Relaxed surfaces of Zr2RuGa3 (P63/mmc)

Miller indices refer to the conventional cell with roughly a = 5.3 Å, c = 8.4 Å. A slab's termination, or an adsorbate's site, needn't be the most stable one. Unless it was free, the lattice is the bulk crystal's, which may come from another functional.

A (11-20) slab (24 Ga, 8 Ru and 16 Zr atoms), relaxed in RPBE:
48
Lattice="8.4965 0 0 0 9.2175 0 0 0 25.6676" pbc="T T F"
Ga 6.372 0.989 7.675
Ga 2.124 8.229 7.675
Ga 2.124 1.508 8.728
Ga 6.372 7.71 8.728
Ru 0 0 8.996
Ru 4.248 0 8.996
Zr 4.724 2.902 8.983
Zr 8.02 2.902 8.983
Zr 0.476 6.315 8.983
Zr 3.772 6.315 8.983
Ga 2.124 3.927 9.807
Ga 6.372 5.291 9.807
Ga 6.372 0.708 10.327
Ga 2.124 8.509 10.327
Ru 0 4.609 11.406
Ru 4.248 4.609 11.406
Ga 6.372 3.064 11.49
Ga 2.124 6.153 11.49
Zr 0.479 1.514 11.554
Zr 3.77 1.514 11.554
Zr 4.727 7.703 11.554
Zr 8.018 7.703 11.554
Ga 2.124 3.786 12.689
Ga 6.372 5.432 12.689
Ga 6.372 0.823 12.978
Ga 2.124 8.394 12.978
Zr 4.727 3.094 14.113
Zr 8.018 3.094 14.113
Zr 0.479 6.123 14.113
Zr 3.77 6.123 14.113
Ga 2.124 1.545 14.178
Ga 6.372 7.673 14.178
Ru 0 0 14.262
Ru 4.248 0 14.262
Ga 2.124 3.901 15.341
Ga 6.372 5.317 15.341
Ga 6.372 0.682 15.861
Ga 2.124 8.536 15.861
Zr 0.476 1.706 16.685
Zr 3.772 1.706 16.685
Ru 0 4.609 16.671
Ru 4.248 4.609 16.671
Zr 4.724 7.511 16.685
Zr 8.02 7.511 16.685
Ga 6.372 3.101 16.939
Ga 2.124 6.116 16.939
Ga 2.124 3.62 17.992
Ga 6.372 5.597 17.992

A (11-20) slab with O added as an adsorbate (24 Ga, 1 O, 8 Ru and 16 Zr atoms), relaxed in RPBE with the first 26 atoms held:
49
Lattice="8.4965 0 0 0 9.2175 0 0 0 25.6676" pbc="T T F"
Ga 6.372 0.989 6.425
Ga 2.124 8.229 6.425
Ga 2.124 1.508 7.478
Ga 6.372 7.71 7.478
Ru 0 0 7.746
Ru 4.248 0 7.746
Zr 4.724 2.902 7.733
Zr 8.02 2.902 7.733
Zr 0.476 6.315 7.733
Zr 3.772 6.315 7.733
Ga 2.124 3.927 8.557
Ga 6.372 5.291 8.557
Ga 6.372 0.708 9.077
Ga 2.124 8.509 9.077
Ga 6.372 3.064 10.24
Ru 0 4.609 10.156
Ru 4.248 4.609 10.156
Ga 2.124 6.153 10.24
Zr 0.479 1.514 10.304
Zr 3.77 1.514 10.304
Zr 4.727 7.703 10.304
Zr 8.018 7.703 10.304
Ga 2.124 3.786 11.439
Ga 6.372 5.432 11.439
Ga 6.372 0.823 11.728
Ga 2.124 8.394 11.728
Ru 0 0 12.913
Ga 2.131 1.545 12.939
Zr 4.72 3.081 12.933
Zr 8.029 3.087 12.854
Zr 0.468 6.131 12.854
Zr 3.777 6.138 12.934
Ga 6.366 7.673 12.938
Ru 4.248 0 13.13
Ga 2.099 3.915 14.073
Ga 6.399 5.304 14.073
Ga 6.445 0.721 14.518
Ga 2.052 8.5 14.519
Ru 4.248 4.612 15.347
Zr 0.45 1.718 15.447
Ru 0 4.606 15.43
Zr 8.047 7.506 15.443
Zr 3.771 1.511 15.682
Ga 6.364 3.098 15.671
Ga 2.129 6.122 15.67
Zr 4.726 7.706 15.682
Ga 2.143 3.643 16.718
Ga 6.358 5.579 16.717
O 4.248 0.001 16.861
